Relaxed structures from a DFT study of MoCl5 adsorbed on bare monoclinic HfO2(-111)

They can include metastable forms and reference structures, such as a clean host or a free molecule. Learned potentials proposed many of the starting structures, and made any amorphous part.

A slab (Cl5Hf36MoO72, net moment 1 μB), relaxed in r2SCAN+rVV10 with the first 36 atoms held:
114
Lattice="11.8704 0 0 -4.9449 11.0328 0 0 0 30" pbc="T T F"
O 7.925 3.174 5
O 2.319 6.852 5
O -3.286 10.529 5
O 10.59 0.415 5.448
O 4.985 4.093 5.448
O -0.62 7.771 5.448
O 4.385 0.5 5.553
O -1.22 4.177 5.553
O 5.045 7.855 5.553
O 8.164 0.628 5.949
Hf 9.442 2.306 5.904
O 2.559 4.306 5.949
Hf 3.837 5.984 5.904
O -3.046 7.983 5.949
Hf -1.768 9.662 5.904
O 1.771 1.988 6.135
O 8.036 5.665 6.135
O 2.431 9.343 6.135
Hf 3.791 2.556 6.16
Hf -1.815 6.234 6.16
Hf 4.451 9.911 6.16
Hf 6.25 0.095 6.445
Hf 0.579 0.316 6.425
Hf 0.645 3.773 6.445
Hf 6.844 3.994 6.425
Hf 6.91 7.45 6.445
Hf 1.239 7.671 6.425
O 5.826 2.099 6.943
O 0.221 5.776 6.943
O 6.486 9.454 6.943
O -0.571 2.208 7.154
O 5.695 5.886 7.154
O 0.089 9.564 7.154
O 8.513 3.061 7.492
O 2.908 6.738 7.492
O -2.697 10.416 7.492
O 3.727 2.868 8.124
O -1.87 6.57 8.132
O 4.397 10.255 8.135
O 6.635 0.168 8.508
O 1.026 3.858 8.489
O 7.298 7.537 8.502
O 0.228 0.261 8.731
O 6.492 3.941 8.729
O 0.891 7.63 8.736
Hf 5.501 2.023 9.041
Hf -0.126 5.7 9.034
Hf 6.138 9.386 9.04
O -1.396 4.113 9.207
O 4.877 7.785 9.193
O 4.229 0.422 9.266
Hf -0.279 2.245 9.268
Hf 5.985 5.916 9.271
Hf 0.36 9.602 9.315
Hf 8.529 3.524 9.513
O 4.033 5.353 9.539
Hf 2.938 7.189 9.458
Hf -2.677 10.886 9.495
O 9.659 1.676 9.57
O -1.58 9.028 9.556
Hf 2.761 3.759 9.726
Hf -2.839 7.429 9.745
Hf 8.386 0.115 9.755
O 1.765 1.829 10.04
O 8.035 5.505 10.042
O 2.447 9.187 10.04
O 7.233 1.918 10.272
O 1.609 5.597 10.269
O -3.985 9.28 10.29
O 4.506 2.937 10.594
O -1.067 6.593 10.646
O 5.181 10.246 10.656
O -0.243 2.765 11.262
O 6.008 6.39 11.278
O 0.385 9.904 11.388
O 3.2 7.223 11.562
O -2.346 10.915 11.641
O 8.793 3.547 11.65
O 2.428 3.698 11.81
O -3.187 7.336 11.825
O 3.077 11.017 11.842
Hf 2.187 9.025 12.151
Hf 1.38 1.804 12.334
Hf 7.687 5.428 12.335
Hf 2.002 5.679 12.337
Hf -3.602 9.326 12.342
Hf 7.597 1.979 12.435
O 5.591 1.381 12.542
O 0.239 0.103 12.579
Hf 4.456 3.216 12.564
O 6.449 3.766 12.587
Hf -1.126 6.906 12.622
Hf 5.145 10.574 12.645
O 0.101 5.167 12.811
O 0.929 7.511 12.752
Hf -1.199 3.473 12.858
Hf 5.104 7.107 12.888
O 6.393 8.818 12.908
Hf -0.66 10.89 12.886
O 9.592 1.57 13.095
O 3.873 5.293 13.199
O -1.709 8.916 13.184
O 3.95 8.945 13.196
O 3.236 1.719 13.272
O -2.321 5.36 13.304
O 0.329 2.619 13.761
O 6.617 6.24 13.771
O 1.402 10.16 13.872
Cl 7.14 1.89 15.013
Cl -0.722 10.874 15.464
Mo 1.82 10.466 15.597
Cl 4.129 10.398 15.727
Cl 1.629 8.261 16.191
Cl 6.398 0.225 17.698

A slab (Cl5Hf36MoO72, net moment 1 μB), relaxed in r2SCAN+rVV10 with the first 36 atoms held:
114
Lattice="11.8704 0 0 -4.9449 11.0328 0 0 0 30" pbc="T T F"
O 7.925 3.174 5
O 2.319 6.852 5
O -3.286 10.529 5
O 10.59 0.415 5.448
O 4.985 4.093 5.448
O -0.62 7.771 5.448
O 4.385 0.5 5.553
O -1.22 4.177 5.553
O 5.045 7.855 5.553
O 8.164 0.628 5.949
Hf 9.442 2.306 5.904
O 2.559 4.306 5.949
Hf 3.837 5.984 5.904
O -3.046 7.983 5.949
Hf -1.768 9.662 5.904
O 1.771 1.988 6.135
O 8.036 5.665 6.135
O 2.431 9.343 6.135
Hf 3.791 2.556 6.16
Hf -1.815 6.234 6.16
Hf 4.451 9.911 6.16
Hf 6.25 0.095 6.445
Hf 0.579 0.316 6.425
Hf 0.645 3.773 6.445
Hf 6.844 3.994 6.425
Hf 6.91 7.45 6.445
Hf 1.239 7.671 6.425
O 5.826 2.099 6.943
O 0.221 5.776 6.943
O 6.486 9.454 6.943
O -0.571 2.208 7.154
O 5.695 5.886 7.154
O 0.089 9.564 7.154
O 8.513 3.061 7.492
O 2.908 6.738 7.492
O -2.697 10.416 7.492
O 3.735 2.893 8.132
O -1.869 6.578 8.135
O 4.387 10.223 8.124
O 6.631 0.181 8.489
O 1.033 3.859 8.502
O 7.295 7.523 8.508
O 0.226 0.264 8.729
O 6.496 3.952 8.736
O 0.888 7.616 8.731
Hf 5.479 2.023 9.034
Hf -0.128 5.708 9.039
Hf 6.161 9.378 9.041
O 4.209 0.435 9.207
O -1.388 4.108 9.193
Hf -0.28 2.238 9.271
Hf 5.965 5.924 9.316
O 4.889 7.777 9.265
Hf 0.381 9.601 9.269
O 9.638 1.675 9.539
Hf 8.543 3.512 9.458
Hf 2.928 7.208 9.495
Hf -2.681 10.879 9.513
O 4.025 5.35 9.556
O -1.551 9.031 9.57
Hf 8.367 0.082 9.726
Hf 2.766 3.751 9.745
Hf -2.824 7.47 9.756
O 1.77 1.827 10.042
O 8.052 5.51 10.04
O 2.425 9.184 10.04
O 7.214 1.92 10.269
O 1.62 5.603 10.29
O -3.977 9.273 10.273
O 4.538 2.916 10.646
O 5.166 10.293 10.594
O -1.084 6.568 10.656
O -0.257 2.713 11.278
O 0.417 10.12 11.262
O 5.99 6.226 11.388
O 8.805 3.546 11.562
O 3.259 7.237 11.641
O -2.417 10.902 11.65
O 8.033 0.02 11.81
O 2.417 3.659 11.825
O -3.189 7.34 11.842
Hf 7.792 5.347 12.151
Hf 1.422 1.751 12.335
Hf 7.607 2.001 12.337
Hf 2.002 5.649 12.342
Hf 2.04 9.159 12.334
Hf -3.614 9.334 12.435
O 6.251 8.736 12.541
O 0.184 0.089 12.586
Hf 4.479 3.229 12.622
Hf -1.121 6.896 12.644
O 0.899 7.458 12.579
Hf 5.117 10.571 12.564
O 5.706 1.489 12.811
O 6.534 3.833 12.752
Hf -1.162 3.429 12.888
O 0.128 5.141 12.909
Hf 4.945 7.213 12.887
Hf -0.538 10.828 12.858
O -1.619 8.925 13.096
O 9.478 1.616 13.199
O 3.896 5.238 13.184
O -2.315 5.268 13.197
O 3.284 1.682 13.304
O 3.896 9.074 13.272
O 0.352 2.563 13.771
O 0.989 9.973 13.761
O 7.004 6.48 13.873
Cl -4.073 9.244 15.013
Cl 4.879 7.198 15.464
Mo 7.422 6.787 15.598
Cl -2.141 6.72 15.731
Cl 7.234 4.584 16.195
Cl 7.054 7.581 17.699

A slab (Cl5Hf36MoO72, net moment 1 μB), relaxed in r2SCAN+rVV10 with the first 36 atoms held:
114
Lattice="11.8704 0 0 -4.9449 11.0328 0 0 0 30" pbc="T T F"
O 7.925 3.174 5
O 2.319 6.852 5
O -3.286 10.529 5
O 10.59 0.415 5.448
O 4.985 4.093 5.448
O -0.62 7.771 5.448
O 4.385 0.5 5.553
O -1.22 4.177 5.553
O 5.045 7.855 5.553
O 8.164 0.628 5.949
Hf 9.442 2.306 5.904
O 2.559 4.306 5.949
Hf 3.837 5.984 5.904
O -3.046 7.983 5.949
Hf -1.768 9.662 5.904
O 1.771 1.988 6.135
O 8.036 5.665 6.135
O 2.431 9.343 6.135
Hf 3.791 2.556 6.16
Hf -1.815 6.234 6.16
Hf 4.451 9.911 6.16
Hf 6.25 0.095 6.445
Hf 0.579 0.316 6.425
Hf 0.645 3.773 6.445
Hf 6.844 3.994 6.425
Hf 6.91 7.45 6.445
Hf 1.239 7.671 6.425
O 5.826 2.099 6.943
O 0.221 5.776 6.943
O 6.486 9.454 6.943
O -0.571 2.208 7.154
O 5.695 5.886 7.154
O 0.089 9.564 7.154
O 8.513 3.061 7.492
O 2.908 6.738 7.492
O -2.697 10.416 7.492
O 3.744 2.906 8.128
O -1.872 6.577 8.131
O 4.393 10.249 8.125
O 6.64 0.188 8.497
O 1.036 3.863 8.5
O 7.297 7.521 8.503
O 0.226 0.271 8.742
O 6.5 3.955 8.729
O 0.882 7.621 8.728
Hf 5.484 2.021 9.028
Hf -0.12 5.708 9.028
Hf 6.149 9.392 9.06
O 4.209 0.437 9.185
O -1.393 4.109 9.168
O 4.881 7.773 9.213
Hf -0.287 2.252 9.302
Hf 5.973 5.932 9.284
Hf 0.382 9.616 9.282
Hf 8.55 3.524 9.459
Hf 2.923 7.225 9.487
Hf -2.679 10.867 9.492
O 9.649 1.68 9.595
O 4.041 5.36 9.577
O -1.549 9.026 9.566
Hf 2.776 3.775 9.73
Hf -2.834 7.47 9.748
Hf 8.39 0.058 9.756
O 1.787 1.836 10.026
O 8.032 5.514 10.047
O 2.407 9.192 10.038
O 7.23 1.936 10.268
O 1.618 5.609 10.279
O -3.968 9.263 10.264
O 4.538 2.909 10.636
O -1.099 6.546 10.642
O 5.116 10.188 10.628
O -0.211 2.816 11.297
O 0.411 10.145 11.284
O 6.027 6.362 11.365
O 8.851 3.632 11.588
O 3.253 7.247 11.595
O -2.352 10.916 11.612
O 8.02 0.008 11.848
O 2.443 3.686 11.816
O -3.212 7.355 11.84
O 0.168 0.127 12.195
Hf 1.489 1.702 12.193
Hf 7.803 5.396 12.18
Hf 7.59 2.018 12.298
Hf 2.005 5.662 12.337
Hf 2.044 9.178 12.347
Hf -3.602 9.377 12.417
Hf 4.485 3.252 12.605
O 6.518 3.851 12.615
Hf -1.099 6.909 12.603
O 0.908 7.454 12.56
Hf 5.138 10.623 12.678
Hf 4.951 7.239 12.806
O 6.343 8.799 12.785
O 5.717 1.509 12.872
Hf -1.224 3.49 12.917
Hf -0.55 10.836 12.908
O 9.473 1.667 13.048
O 0.151 5.107 12.955
O -1.583 8.868 13.041
O 3.301 1.715 13.217
O 3.887 5.325 13.209
O -2.319 5.356 13.268
O 3.905 9.018 13.299
O 0.338 2.35 13.751
O 0.989 9.961 13.781
Cl 6.696 6.303 14.408
O 10.823 0.139 14.666
Cl -3.206 10.484 14.769
Mo -0.053 1.335 15.456
Cl 10.292 3.17 15.626
Cl 1.941 2.352 16.191
Cl 11.419 0.664 17.616
